Relaxed point defects in In5Te3P3 (P2221)

Each is one defect in a periodic cell, named by the atoms that it adds and removes. Nearby atoms may have rearranged, and its site needn't be the most stable one. Unless it was free, the lattice is the bulk crystal's, which may come from another functional.

One P vacancy (In40P23Te24, charge -3), relaxed in r2SCAN+rVV10:
87
Lattice="0 12.0641 0 0 6.032 -11.9921 -18.1745 0 0" pbc="T T T"
In -7.765 6.045 -11.971
In -16.607 9.028 -11.976
In -4.816 9.035 -11.983
In -7.719 12.003 -11.968
In -13.399 12.073 -11.987
In -16.657 15.17 -11.944
In -12.739 6.271 -11.772
In -11.039 8.871 -11.818
Te -3.017 10.745 -10.679
Te -3.016 16.736 -10.674
P -9.209 10.482 -10.558
Te -0.005 7.248 -10.544
P -6.256 7.542 -10.488
Te -18.075 13.3 -10.469
P -11.94 13.575 -10.495
P -6.284 13.581 -10.497
P -9.217 16.672 -10.431
Te -14.993 16.855 -10.409
Te -14.957 10.548 -10.237
In -12.712 8.816 -9.233
In -11.058 6.191 -9.148
In -4.808 6.041 -9.004
In -7.775 9.033 -9.015
In -1.382 9.052 -9.027
In -10.498 12.054 -8.985
In -4.842 12.067 -9.012
In -13.396 15.073 -8.993
In -1.381 15.077 -9
In -7.726 15.152 -9.021
Te -15 7.48 -7.77
Te -15.204 13.352 -7.703
P -9.206 7.473 -7.576
P -6.231 4.532 -7.503
Te -0.005 4.848 -7.506
P -6.262 10.526 -7.53
P -11.937 10.609 -7.455
Te -0.042 10.838 -7.454
P -9.062 13.584 -7.494
P -11.973 4.432 -7.431
Te -2.997 7.375 -7.333
Te -3.033 13.405 -7.335
In -7.726 6.054 -6.055
In -16.635 9.035 -6.073
In -4.823 3.024 -5.984
In -13.415 5.994 -6.031
In -4.824 9.038 -6.015
In -10.491 9.069 -6.035
In -13.378 12.089 -5.974
In -7.641 12.066 -6.005
In -10.518 15.04 -5.956
In -16.744 15.076 -6.045
Te -2.989 4.685 -4.661
Te -3.033 10.721 -4.672
Te -18.148 7.261 -4.562
P -11.959 7.538 -4.565
P -9.085 4.528 -4.493
P -6.248 7.525 -4.514
P -9.054 10.553 -4.504
Te -0.015 13.282 -4.527
P -6.247 13.587 -4.467
P -11.954 13.566 -4.445
Te -15.223 4.688 -4.318
Te -15.195 10.747 -4.29
In -13.398 3.042 -2.968
In -1.353 3.022 -2.964
In -4.818 6.015 -3.009
In -10.539 6.063 -3.03
In -13.366 9.024 -3.03
In -7.658 9.042 -2.99
In -1.353 9.054 -3.025
In -10.497 12.026 -2.971
In -4.815 12.067 -2.98
In -7.741 2.993 -2.934
Te -15.203 7.379 -1.679
Te -14.973 1.261 -1.518
P -6.235 4.509 -1.497
P -11.967 4.591 -1.536
P -9.075 7.524 -1.501
P -11.941 10.499 -1.538
P -6.265 10.576 -1.475
Te -0.017 10.863 -1.472
P -9.21 1.554 -1.421
Te -18.169 4.805 -1.394
Te -3.016 7.392 -1.352
Te -2.997 1.335 -1.314
In -4.84 9.04 -0.002
In -10.501 9.061 -0.007

One P vacancy (In40P23Te24, charge +1), loosely relaxed in r2SCAN+rVV10:
87
Lattice="0 12.0641 0 0 6.032 -11.9921 -18.1745 0 0" pbc="T T T"
In -4.787 9.061 -11.988
In -16.791 15.105 -11.966
In -10.552 15.074 -11.984
In -13.456 6.072 -11.933
In -10.703 9.064 -11.849
Te -2.998 10.763 -10.677
Te -2.991 16.768 -10.68
Te -0.046 7.268 -10.542
P -6.215 7.553 -10.478
P -9.11 10.565 -10.493
Te -18.153 13.251 -10.464
P -11.972 13.557 -10.502
P -6.223 13.585 -10.491
P -9.104 16.608 -10.505
Te -15.004 10.537 -10.276
Te -15.255 16.805 -10.212
In -12.896 8.746 -9.507
In -4.774 6.038 -8.984
In -7.662 9.065 -9.006
In -1.415 9.076 -8.989
In -10.52 12.066 -8.964
In -4.786 12.076 -8.979
In -13.422 15.05 -9.022
In -7.654 15.085 -8.984
In -1.417 15.082 -8.997
In -10.39 5.843 -8.766
Te -14.956 7.455 -7.833
Te -15.218 13.34 -7.745
Te -18.067 4.85 -7.595
P -11.954 10.434 -7.627
P -6.222 4.53 -7.488
P -9.087 7.565 -7.465
P -6.233 10.565 -7.489
P -9.083 13.583 -7.487
P -12.026 4.472 -7.439
Te -0.036 10.871 -7.439
Te -2.981 7.368 -7.302
Te -3.001 13.428 -7.281
In -16.667 9.03 -6.111
In -13.401 11.955 -6.123
In -7.641 6.021 -5.961
In -13.407 6.09 -5.98
In -10.551 9.087 -5.98
In -4.789 9.057 -5.999
In -7.658 12.074 -5.972
In -10.519 15.043 -5.961
In -16.725 15.075 -6.04
In -4.827 3.02 -5.95
Te -2.971 4.689 -4.684
Te -2.992 10.75 -4.687
Te -18.111 7.216 -4.597
P -12.003 13.502 -4.563
P -9.114 4.526 -4.48
P -11.958 7.567 -4.461
P -6.219 7.557 -4.481
P -9.108 10.578 -4.475
Te -18.045 13.302 -4.398
P -6.263 13.586 -4.432
Te -15.203 4.725 -4.332
Te -15.181 10.725 -4.347
In -13.4 3.001 -3.075
In -1.358 9.03 -3.077
In -1.391 3.038 -2.964
In -10.541 6.03 -2.973
In -4.768 6.036 -3
In -13.408 9.07 -2.964
In -7.679 9.057 -2.991
In -10.561 12.077 -2.977
In -4.781 12.069 -2.983
In -7.729 3.024 -2.928
Te -15.207 1.343 -1.692
Te -15.237 7.391 -1.682
P -12.018 4.505 -1.505
P -6.221 4.531 -1.503
Te -0.019 4.893 -1.474
P -9.105 7.547 -1.486
P -6.246 10.575 -1.494
Te -0.03 10.853 -1.509
P -9.217 1.542 -1.399
P -11.984 10.588 -1.443
Te -2.983 1.34 -1.301
Te -2.974 7.398 -1.344
In -7.669 0.047 0
In -16.77 3.072 0
In -13.447 6.043 -0.018
In -7.657 6.038 -0.007
In -4.794 9.063 -0.015

One P vacancy (In40P23Te24, charge -1), relaxed in r2SCAN+rVV10:
87
Lattice="0 12.0641 0 0 6.032 -11.9921 -18.1745 0 0" pbc="T T T"
In -4.799 9.042 -11.988
In -16.746 15.114 -11.983
In -10.861 9.155 -11.7
In -12.882 5.941 -11.419
Te -2.992 10.74 -10.693
Te -2.997 16.753 -10.686
Te -18.171 7.226 -10.546
P -6.243 7.544 -10.49
P -9.088 10.601 -10.486
Te -0.001 13.274 -10.507
P -11.956 13.581 -10.499
P -6.203 13.567 -10.506
P -9.064 16.541 -10.504
Te -15.161 10.752 -10.275
Te -15.192 16.747 -10.259
In -12.937 9.152 -9.479
In -10.818 5.892 -9.243
In -4.789 6.036 -9.006
In -7.74 9.019 -9.001
In -1.376 9.042 -9.031
In -4.805 12.031 -9
In -10.484 12.119 -8.964
In -13.431 15.022 -8.963
In -7.629 15.08 -8.997
In -1.407 15.074 -8.99
Te -14.864 7.524 -7.88
P -9.299 7.462 -7.661
Te -15.242 13.336 -7.684
P -11.982 4.434 -7.457
P -6.229 4.541 -7.497
Te -0.023 4.832 -7.476
P -6.265 10.524 -7.507
P -11.94 10.592 -7.532
Te -0.029 10.84 -7.467
P -9.044 13.599 -7.473
Te -2.982 7.37 -7.335
Te -3.052 13.416 -7.303
In -7.783 6.037 -6.096
In -16.597 9.05 -6.117
In -13.385 6.032 -6.031
In -4.809 9.03 -6.021
In -10.55 9.052 -6.049
In -13.399 12.051 -6.018
In -7.66 12.052 -5.975
In -10.515 15.048 -5.966
In -16.77 15.067 -6.008
In -4.857 3.023 -5.947
Te -2.991 4.688 -4.684
Te -3.021 10.726 -4.701
Te -18.087 7.25 -4.61
P -6.296 7.524 -4.57
P -9.117 4.531 -4.49
P -11.981 7.575 -4.506
P -9.125 10.559 -4.497
P -11.963 13.544 -4.493
Te -18.111 13.264 -4.433
P -6.296 13.587 -4.421
Te -15.173 4.672 -4.325
Te -15.19 10.767 -4.293
In -4.843 6.019 -3.061
In -1.337 9.044 -3.079
In -13.357 3.01 -2.97
In -1.389 3.013 -2.983
In -10.541 6.068 -3.016
In -13.391 9.08 -2.964
In -7.667 9.057 -3.027
In -4.791 12.07 -2.994
In -7.796 3.006 -2.892
In -10.556 12.052 -2.935
Te -15.238 7.392 -1.722
P -6.229 4.502 -1.515
P -11.985 4.601 -1.507
Te -18.121 4.79 -1.472
P -9.047 7.512 -1.529
P -6.256 10.58 -1.51
Te -0.029 10.861 -1.499
Te -3.022 7.387 -1.416
P -11.948 10.528 -1.429
Te -14.738 1.262 -1.273
Te -2.992 1.329 -1.309
P -9.307 1.579 -1.32
In -7.721 0.029 -0.004
In -16.646 2.981 -0.001
In -7.64 6.019 -0.011
In -13.447 6.097 -0.022
In -10.471 8.998 -0.03
In -4.801 9.058 -0.03

One P vacancy (In40P23Te24, charge -2, atomic moments summing to 0.5 μB), relaxed in r2SCAN+rVV10:
87
Lattice="0 12.0641 0 0 6.032 -11.9921 -18.1745 0 0" pbc="T T T"
In -16.627 9.031 -11.974
In -7.69 12.017 -11.987
In -16.701 15.151 -11.967
In -10.953 8.971 -11.758
In -12.766 6.123 -11.567
Te -3 10.736 -10.688
Te -3.011 16.745 -10.683
Te -18.17 7.236 -10.545
P -6.252 7.543 -10.495
P -9.169 10.529 -10.531
Te -18.133 13.297 -10.498
P -11.947 13.581 -10.496
P -6.246 13.564 -10.506
P -9.133 16.605 -10.464
Te -15.076 16.809 -10.341
Te -15.061 10.66 -10.241
In -12.855 8.961 -9.34
In -10.926 6.032 -9.196
In -4.802 6.04 -9.009
In -7.761 9.03 -9.018
In -1.374 9.043 -9.027
In -4.817 12.048 -9.01
In -10.499 12.079 -8.977
In -13.413 15.049 -8.977
In -7.676 15.106 -9.011
In -1.391 15.085 -8.997
Te -14.969 7.491 -7.798
Te -15.228 13.351 -7.693
P -9.261 7.476 -7.625
P -6.232 4.535 -7.505
Te -0.012 4.845 -7.489
P -6.262 10.524 -7.527
P -11.952 10.603 -7.489
Te -0.038 10.843 -7.461
P -9.059 13.586 -7.488
P -11.987 4.438 -7.438
Te -2.99 7.37 -7.337
Te -3.037 13.415 -7.325
In -7.761 6.043 -6.085
In -16.628 9.051 -6.077
In -4.836 3.025 -5.973
In -13.407 6.018 -6.017
In -4.817 9.033 -6.024
In -10.532 9.063 -6.044
In -13.393 12.079 -5.992
In -7.651 12.056 -5.998
In -10.518 15.045 -5.967
In -16.755 15.078 -6.022
Te -2.988 4.687 -4.678
Te -3.027 10.723 -4.692
Te -18.122 7.258 -4.575
P -6.276 7.524 -4.551
P -9.104 4.531 -4.496
P -11.973 7.561 -4.529
P -9.091 10.554 -4.508
Te -18.15 13.277 -4.48
P -11.954 13.558 -4.468
P -6.267 13.585 -4.457
Te -15.196 4.673 -4.306
Te -15.193 10.767 -4.284
In -13.365 3.027 -2.961
In -1.375 3.018 -2.974
In -4.833 6.018 -3.043
In -10.542 6.064 -3.019
In -7.665 9.049 -3.014
In -13.378 9.061 -2.988
In -1.351 9.054 -3.049
In -10.521 12.038 -2.958
In -4.804 12.067 -2.992
In -7.761 2.999 -2.928
Te -15.216 7.388 -1.695
P -6.233 4.507 -1.51
P -11.968 4.594 -1.512
P -9.059 7.517 -1.516
P -11.935 10.52 -1.478
P -6.256 10.571 -1.498
Te -0.02 10.871 -1.493
Te -14.825 1.268 -1.358
P -9.24 1.561 -1.389
Te -18.137 4.798 -1.44
Te -3.02 7.385 -1.389
Te -2.995 1.329 -1.314
In -7.738 0.015 0.001
In -4.809 3.007 0.001
In -13.419 6.066 -0.002
In -10.478 9.027 -0.016
In -4.821 9.041 -0.018

One P vacancy (In40P23Te24, charge -4, atomic moments summing to 0.6 μB), relaxed in r2SCAN+rVV10:
87
Lattice="0 12.0641 0 0 6.032 -11.9921 -18.1745 0 0" pbc="T T T"
In -7.759 6.035 -11.982
In -16.608 9.043 -11.981
In -4.826 9.037 -11.985
In -13.384 12.048 -11.985
In -7.716 12.019 -11.966
In -16.668 15.124 -11.936
In -10.978 8.817 -11.763
In -12.828 6.345 -11.718
Te -3.004 10.718 -10.673
Te -3.013 16.753 -10.671
Te -18.17 7.25 -10.55
P -6.261 7.541 -10.492
P -9.187 10.499 -10.548
Te -18.132 13.275 -10.478
P -11.941 13.575 -10.498
P -6.252 13.572 -10.497
P -9.183 16.647 -10.443
Te -15.044 16.817 -10.402
Te -15.032 10.616 -10.244
In -12.826 8.768 -9.295
In -10.996 6.257 -9.229
In -4.822 6.044 -9.004
In -7.767 9.042 -9.009
In -1.366 9.041 -9.016
In -10.514 12.043 -8.98
In -4.821 12.057 -9.009
In -13.38 15.095 -8.995
In -7.714 15.126 -9.031
In -1.385 15.08 -9.001
Te -15.079 7.453 -7.746
Te -15.182 13.365 -7.691
P -9.186 7.486 -7.57
P -11.935 4.477 -7.474
P -6.238 4.532 -7.503
Te -0.02 4.836 -7.484
P -6.249 10.532 -7.523
P -11.98 10.578 -7.491
P -9.074 13.581 -7.494
Te -0.028 10.828 -7.443
Te -3.004 7.374 -7.335
Te -3.017 13.406 -7.33
In -13.405 6.005 -6.06
In -10.503 9.078 -6.056
In -4.817 3.03 -5.998
In -7.719 6.071 -6.044
In -16.649 9.017 -6.033
In -4.818 9.044 -6.006
In -13.351 12.079 -5.973
In -7.651 12.067 -6.007
In -16.725 15.08 -6.032
In -10.534 15.059 -5.971
Te -2.991 4.687 -4.656
Te -3.011 10.719 -4.669
P -11.958 7.543 -4.573
P -9.082 4.53 -4.501
Te -0.004 7.25 -4.536
P -6.226 7.527 -4.498
P -9.07 10.557 -4.506
Te -0.006 13.283 -4.525
P -6.233 13.587 -4.488
P -11.947 13.573 -4.438
Te -15.19 4.687 -4.323
Te -15.179 10.74 -4.292
In -7.731 2.987 -2.957
In -1.357 3.021 -2.974
In -4.806 6.02 -2.987
In -10.55 6.054 -3.034
In -13.336 9.037 -3.014
In -7.665 9.043 -3
In -1.367 9.046 -3
In -10.504 12.026 -2.952
In -4.812 12.066 -2.995
In -13.381 3.038 -2.94
Te -15.179 7.375 -1.683
Te -15.036 1.276 -1.564
P -6.24 4.511 -1.5
P -11.926 4.563 -1.506
P -9.082 7.526 -1.51
P -11.972 10.539 -1.497
P -6.253 10.573 -1.491
Te -0.005 10.846 -1.466
P -9.178 1.552 -1.437
Te -18.169 4.804 -1.418
Te -3.002 1.34 -1.322
Te -3.004 7.385 -1.318
In -10.506 9.071 -0.014
In -4.835 9.05 -0.001

One Te vacancy (In40P24Te23, charge +2), relaxed in r2SCAN+rVV10:
87
Lattice="0 12.0641 0 0 6.032 -11.9921 -18.1745 0 0" pbc="T T T"
In -7.644 6.034 -11.99
In -16.754 15.076 -11.99
In -4.794 15.101 -11.985
Te -3.023 10.761 -10.671
Te -2.972 16.789 -10.68
P -11.966 7.54 -10.515
P -6.217 7.544 -10.473
P -9.091 10.557 -10.494
Te -0.009 13.272 -10.495
P -11.931 13.602 -10.485
P -6.246 13.604 -10.503
P -9.088 16.606 -10.492
Te -15.147 10.767 -10.31
Te -15.207 16.789 -10.314
In -10.537 6.033 -8.997
In -4.795 6.011 -9.002
In -13.356 9.031 -8.982
In -7.67 9.049 -8.988
In -10.514 12.063 -8.989
In -4.841 12.129 -8.981
In -13.386 15.099 -9.006
In -7.675 15.096 -8.99
In -1.425 15.084 -8.997
In -1.891 9.417 -8.527
Te -15.194 7.384 -7.671
Te -17.951 10.782 -7.67
Te -15.174 13.391 -7.699
Te -0.011 4.89 -7.569
P -11.959 4.512 -7.487
P -6.213 4.513 -7.491
P -9.094 7.53 -7.499
P -11.949 10.55 -7.492
P -6.204 10.538 -7.497
P -9.071 13.559 -7.495
Te -2.983 13.383 -7.303
Te -2.983 7.271 -7.207
In -16.781 15.116 -6.077
In -13.395 6.018 -6.001
In -7.667 6.016 -6.003
In -10.515 9.035 -5.995
In -13.392 12.048 -6.002
In -7.642 12.047 -5.992
In -10.499 15.068 -6.007
In -4.799 15.06 -5.988
In -16.761 9 -5.913
In -4.834 9.027 -5.935
Te -3.001 4.702 -4.691
Te -2.982 10.694 -4.657
Te -18.163 13.257 -4.591
P -9.089 4.512 -4.498
P -11.962 7.523 -4.511
P -6.25 7.513 -4.472
P -9.086 10.545 -4.502
P -11.93 13.54 -4.525
P -6.216 13.559 -4.483
Te -0.039 7.222 -4.438
Te -15.198 4.664 -4.328
Te -15.179 10.731 -4.293
In -13.343 2.993 -3.062
In -1.413 2.963 -3.079
In -7.663 3.006 -2.998
In -10.53 6.013 -3.005
In -4.791 6.023 -2.991
In -13.375 9.027 -3.006
In -7.68 9.039 -2.988
In -10.507 12.047 -2.996
In -4.782 12.058 -2.991
In -1.398 9.067 -2.914
Te -15.192 1.231 -1.791
Te -15.192 7.349 -1.691
P -9.086 1.498 -1.496
P -11.97 4.502 -1.502
P -6.228 4.519 -1.502
P -9.104 7.523 -1.501
P -11.954 10.538 -1.504
P -6.221 10.549 -1.509
Te -18.169 10.908 -1.433
Te -2.981 1.353 -1.318
Te -0.223 4.737 -1.31
Te -3.007 7.35 -1.287
In -16.274 3.372 -0.455
In -10.51 3.014 -0.005
In -4.822 3.001 -0.01
In -7.662 6.03 -0.003
In -13.331 6.091 -0.018
In -10.496 9.058 -0.002
In -13.377 12.033 0.001

One Te vacancy (In40P24Te23, charge -2), relaxed in r2SCAN+rVV10:
87
Lattice="0 12.0641 0 0 6.032 -11.9921 -18.1745 0 0" pbc="T T T"
In -4.811 9.022 -11.988
In -7.682 12.045 -11.976
In -10.652 14.975 -11.956
In -7.691 18.051 -11.976
In -16.35 9.792 -11.93
In -13.829 11.349 -11.509
Te -17.855 7.657 -10.715
Te -3.01 10.714 -10.687
Te -2.971 16.75 -10.652
P -12.114 13.37 -10.552
P -11.962 7.536 -10.477
P -6.242 7.512 -10.478
P -9.118 10.544 -10.481
Te -18.138 13.22 -10.507
P -6.214 13.563 -10.494
P -9.145 16.522 -10.507
Te -15.174 16.755 -10.315
In -13.319 9.473 -9.304
In -1.308 9.068 -9.056
In -13.362 15.013 -9.059
In -10.552 6.004 -9.008
In -4.776 6.023 -8.979
In -7.691 9.035 -8.988
In -4.785 12.047 -8.996
In -10.557 12.095 -8.971
In -1.361 15.041 -9.005
In -7.662 15.076 -9.007
Te -15.069 7.637 -7.875
Te -15.171 13.281 -7.761
Te -18.126 4.841 -7.575
P -11.992 4.5 -7.506
P -6.242 4.528 -7.493
P -9.108 7.511 -7.483
P -6.219 10.532 -7.496
P -9.071 13.582 -7.485
Te -2.935 7.378 -7.359
P -11.896 10.552 -7.424
Te -0.095 10.911 -7.432
Te -3.002 13.399 -7.309
In -13.44 6.135 -6.123
In -16.703 9.113 -6.066
In -16.72 15.057 -6.086
In -10.527 3.029 -5.996
In -4.805 3.022 -6.001
In -7.683 6.023 -5.964
In -4.762 9.026 -6.006
In -13.38 12.033 -5.98
In -7.653 12.049 -5.988
In -10.519 9.019 -5.946
Te -2.996 4.682 -4.69
Te -2.975 10.706 -4.662
Te -18.051 7.259 -4.559
P -11.993 7.518 -4.49
P -6.205 7.527 -4.486
P -9.062 10.535 -4.472
Te -18.169 13.292 -4.54
P -11.936 13.556 -4.508
P -6.21 13.561 -4.487
P -9.137 4.534 -4.445
Te -15.153 4.691 -4.409
Te -15.186 10.754 -4.26
In -13.363 2.992 -3.012
In -7.673 3 -3.001
In -1.358 3.018 -2.977
In -4.767 6.011 -2.988
In -7.661 9.016 -2.97
In -1.31 9.017 -3.017
In -10.529 12.031 -2.988
In -4.773 12.042 -2.982
In -10.646 5.995 -2.91
In -13.431 8.999 -2.945
Te -15.229 1.483 -1.614
Te -0.123 4.971 -1.597
P -9.081 1.482 -1.5
P -6.23 4.512 -1.5
Te -15.048 7.258 -1.505
P -9.128 7.516 -1.486
P -11.98 10.544 -1.486
P -6.225 10.542 -1.487
P -12.082 4.492 -1.392
Te -0.009 10.847 -1.442
Te -2.98 1.326 -1.302
Te -2.969 7.372 -1.324
In -13.414 0.051 -0.023
In -10.548 2.981 -0.016
In -16.702 8.994 -0.037
In -4.773 9.04 -0.009

One Te vacancy (In40P24Te23, charge -1, atomic moments summing to 0.6 μB), relaxed in r2SCAN+rVV10:
87
Lattice="0 12.0641 0 0 6.032 -11.9921 -18.1745 0 0" pbc="T T T"
In -4.815 9.019 -11.986
In -7.677 12.046 -11.984
In -10.623 14.984 -11.968
In -7.684 18.049 -11.981
In -16.387 9.64 -11.908
In -13.722 11.468 -11.552
Te -17.902 7.598 -10.665
Te -3.011 10.714 -10.686
Te -2.974 16.747 -10.656
P -6.241 7.507 -10.478
P -11.981 7.565 -10.498
P -9.111 10.543 -10.489
Te -18.135 13.204 -10.476
P -12.082 13.408 -10.532
P -6.223 13.572 -10.496
P -9.152 16.541 -10.505
Te -15.173 16.753 -10.316
In -13.395 9.439 -9.315
In -10.564 6.029 -9.012
In -4.776 6.019 -8.978
In -7.684 9.037 -8.992
In -1.343 9.077 -9.027
In -10.539 12.089 -8.975
In -4.786 12.063 -8.997
In -13.376 15.018 -9.032
In -1.365 15.048 -8.999
In -7.67 15.086 -9.004
Te -15.118 7.624 -7.865
Te -15.185 13.278 -7.757
Te -18.129 4.847 -7.566
P -11.988 4.508 -7.513
P -6.237 4.524 -7.488
P -9.109 7.515 -7.492
P -6.215 10.537 -7.502
P -11.944 10.558 -7.475
P -9.072 13.58 -7.486
Te -0.077 10.906 -7.426
Te -2.94 7.368 -7.34
Te -2.999 13.404 -7.306
In -13.438 6.13 -6.131
In -16.743 15.05 -6.081
In -10.525 3.029 -6.002
In -4.798 3.022 -5.99
In -7.679 6.027 -5.97
In -10.544 9.024 -5.988
In -4.766 9.031 -6.005
In -16.711 9.118 -6.027
In -13.395 12.033 -5.979
In -7.65 12.05 -5.991
Te -2.977 4.682 -4.673
Te -2.976 10.712 -4.662
P -9.129 4.532 -4.458
Te -18.086 7.267 -4.537
P -11.996 7.522 -4.504
P -6.206 7.53 -4.489
P -9.087 10.534 -4.5
Te -18.172 13.29 -4.517
P -11.942 13.556 -4.516
P -6.213 13.563 -4.486
Te -15.152 4.693 -4.429
Te -15.176 10.737 -4.222
In -13.354 3.015 -3.03
In -7.672 3.004 -3.001
In -4.767 6.015 -2.99
In -7.669 9.026 -2.99
In -1.344 9.037 -2.998
In -10.532 12.031 -2.997
In -4.771 12.051 -2.983
In -1.349 3.029 -2.948
In -10.619 6.01 -2.94
In -13.417 8.967 -2.923
Te -15.209 1.483 -1.622
Te -18.157 4.978 -1.624
P -9.079 1.475 -1.507
P -6.227 4.511 -1.502
Te -15.085 7.214 -1.496
P -9.118 7.52 -1.496
P -11.977 10.535 -1.487
P -6.22 10.538 -1.498
P -12.05 4.505 -1.418
Te -18.155 10.84 -1.44
Te -2.972 1.329 -1.294
Te -2.963 7.359 -1.315
In -13.406 0.035 -0.022
In -10.531 2.984 -0.031
In -16.72 8.983 -0.004
In -4.775 9.035 -0.009

One In vacancy (In39P24Te24, charge -3), relaxed in r2SCAN+rVV10:
87
Lattice="0 12.0641 0 0 6.032 -11.9921 -18.1745 0 0" pbc="T T T"
In -4.807 15.082 -11.989
In -7.561 6.1 -11.905
Te -3.313 10.433 -10.801
Te -3.019 16.804 -10.694
P -6.049 7.686 -10.644
Te -0.084 13.24 -10.55
P -11.943 7.542 -10.498
P -9.052 10.558 -10.495
P -11.933 13.568 -10.498
P -6.23 13.563 -10.485
P -9.077 16.597 -10.496
Te -18.147 7.287 -10.379
Te -15.176 10.728 -10.336
Te -15.167 16.735 -10.325
In -4.868 6.127 -9.05
In -7.551 8.981 -9.078
In -1.577 9.16 -9.08
In -4.729 11.997 -9.073
In -10.492 6.032 -8.989
In -13.383 9.047 -9.003
In -10.481 12.047 -9.007
In -13.357 15.071 -8.99
In -7.645 15.083 -8.997
In -1.48 15.083 -9.042
Te -15.185 7.362 -7.681
Te -15.182 13.412 -7.672
Te -0.013 10.872 -7.559
P -11.934 4.52 -7.484
P -6.213 4.534 -7.507
Te -0.01 4.801 -7.526
P -9.056 7.548 -7.512
P -11.948 10.554 -7.498
P -6.227 10.562 -7.505
P -9.085 13.571 -7.492
Te -3 7.358 -7.309
Te -3.013 13.398 -7.328
In -10.481 3.019 -5.974
In -4.802 3.02 -5.986
In -13.382 6.035 -6.004
In -7.64 6.033 -5.991
In -10.479 9.049 -6.015
In -4.802 9.047 -6.004
In -16.839 9.06 -6.036
In -13.383 12.064 -5.999
In -7.626 12.067 -5.993
In -16.83 15.067 -5.974
Te -3.011 4.711 -4.676
Te -3.017 10.733 -4.663
P -9.053 4.515 -4.474
Te -0.005 7.273 -4.459
P -11.933 7.542 -4.514
P -6.211 7.536 -4.476
P -9.084 10.561 -4.496
Te -0.011 13.257 -4.454
P -11.949 13.571 -4.495
P -6.228 13.576 -4.481
Te -15.178 4.693 -4.33
Te -15.181 10.704 -4.336
In -13.383 3.014 -2.992
In -10.493 6.032 -3.004
In -13.357 9.053 -3.01
In -7.644 9.052 -2.988
In -10.481 12.082 -2.981
In -1.561 2.913 -2.93
In -7.542 3.093 -2.898
In -4.869 5.942 -2.928
In -1.486 9.052 -2.947
In -4.726 12.141 -2.92
Te -15.186 1.333 -1.672
Te -15.168 7.385 -1.683
Te -18.147 4.781 -1.617
P -9.047 1.507 -1.495
P -11.939 4.515 -1.496
P -9.077 7.531 -1.494
P -11.936 10.556 -1.496
P -6.223 10.573 -1.504
Te -0.085 10.888 -1.439
P -6.028 4.379 -1.322
Te -3.015 7.328 -1.285
Te -3.261 1.616 -1.208
In -7.561 5.963 -0.082
In -16.845 3.016 -0.004
In -10.466 3.013 0.001
In -13.372 6.033 -0.008
In -16.825 9.044 -0.008
In -10.481 9.049 0
In -13.379 12.064 -0.003

One In vacancy (In39P24Te24, charge -2, atomic moments summing to 0.6 μB), relaxed in r2SCAN+rVV10:
87
Lattice="0 12.0641 0 0 6.032 -11.9921 -18.1745 0 0" pbc="T T T"
In -10.467 9.046 -11.99
In -4.816 15.084 -11.989
In -7.559 6.112 -11.911
Te -3.311 10.425 -10.819
Te -3.02 16.813 -10.711
P -6.048 7.691 -10.624
P -11.943 7.543 -10.496
P -9.055 10.559 -10.494
Te -0.076 13.253 -10.534
P -11.932 13.572 -10.499
P -6.231 13.561 -10.488
P -9.068 16.605 -10.498
Te -0.012 7.275 -10.433
Te -15.176 10.732 -10.332
Te -15.173 16.744 -10.317
In -7.565 8.984 -9.071
In -1.568 9.152 -9.082
In -4.742 11.995 -9.072
In -10.492 6.031 -8.989
In -4.862 6.126 -9.043
In -13.378 9.046 -8.999
In -10.482 12.049 -9.006
In -13.355 15.073 -8.991
In -7.647 15.082 -8.999
In -1.489 15.099 -9.044
Te -15.192 7.365 -7.68
Te -15.183 13.408 -7.677
Te -0.016 10.87 -7.562
P -11.938 4.521 -7.481
P -6.211 4.533 -7.512
Te -0.02 4.808 -7.52
P -9.058 7.545 -7.509
P -11.948 10.554 -7.496
P -6.226 10.56 -7.505
P -9.085 13.573 -7.492
Te -2.996 7.369 -7.299
Te -3.006 13.395 -7.338
In -10.483 3.02 -5.976
In -13.384 6.035 -6
In -7.638 6.034 -5.991
In -10.48 9.049 -6.013
In -16.818 9.064 -6.027
In -4.807 9.055 -5.994
In -13.379 12.065 -5.998
In -7.629 12.068 -5.994
In -16.807 15.066 -5.984
In -4.807 15.077 -5.998
Te -3.006 4.703 -4.688
Te -3.008 10.729 -4.651
P -9.056 4.519 -4.479
Te -0.019 7.258 -4.476
P -11.937 7.543 -4.513
P -6.209 7.537 -4.474
P -9.082 10.561 -4.497
Te -0.009 13.265 -4.451
P -11.948 13.571 -4.494
P -6.227 13.579 -4.483
Te -15.186 4.691 -4.323
Te -15.184 10.712 -4.331
In -13.378 3.015 -2.993
In -10.493 6.034 -3.004
In -13.356 9.054 -3.009
In -7.645 9.054 -2.987
In -10.481 12.08 -2.981
In -1.556 2.918 -2.932
In -7.554 3.094 -2.908
In -4.867 5.941 -2.936
In -1.49 9.029 -2.947
In -4.736 12.146 -2.925
Te -15.186 1.326 -1.678
Te -15.171 7.377 -1.686
Te -0.025 4.794 -1.553
P -9.05 1.51 -1.497
P -11.937 4.515 -1.497
P -9.072 7.53 -1.494
P -11.937 10.555 -1.495
P -6.221 10.577 -1.504
Te -0.091 10.865 -1.441
P -6.031 4.376 -1.339
Te -3.02 7.316 -1.269
Te -3.243 1.604 -1.201
In -7.564 5.955 -0.083
In -13.374 0.001 -0.001
In -16.801 3.013 -0.005
In -13.365 6.032 -0.007
In -16.786 9.044 -0.005
In -10.475 9.051 0.001
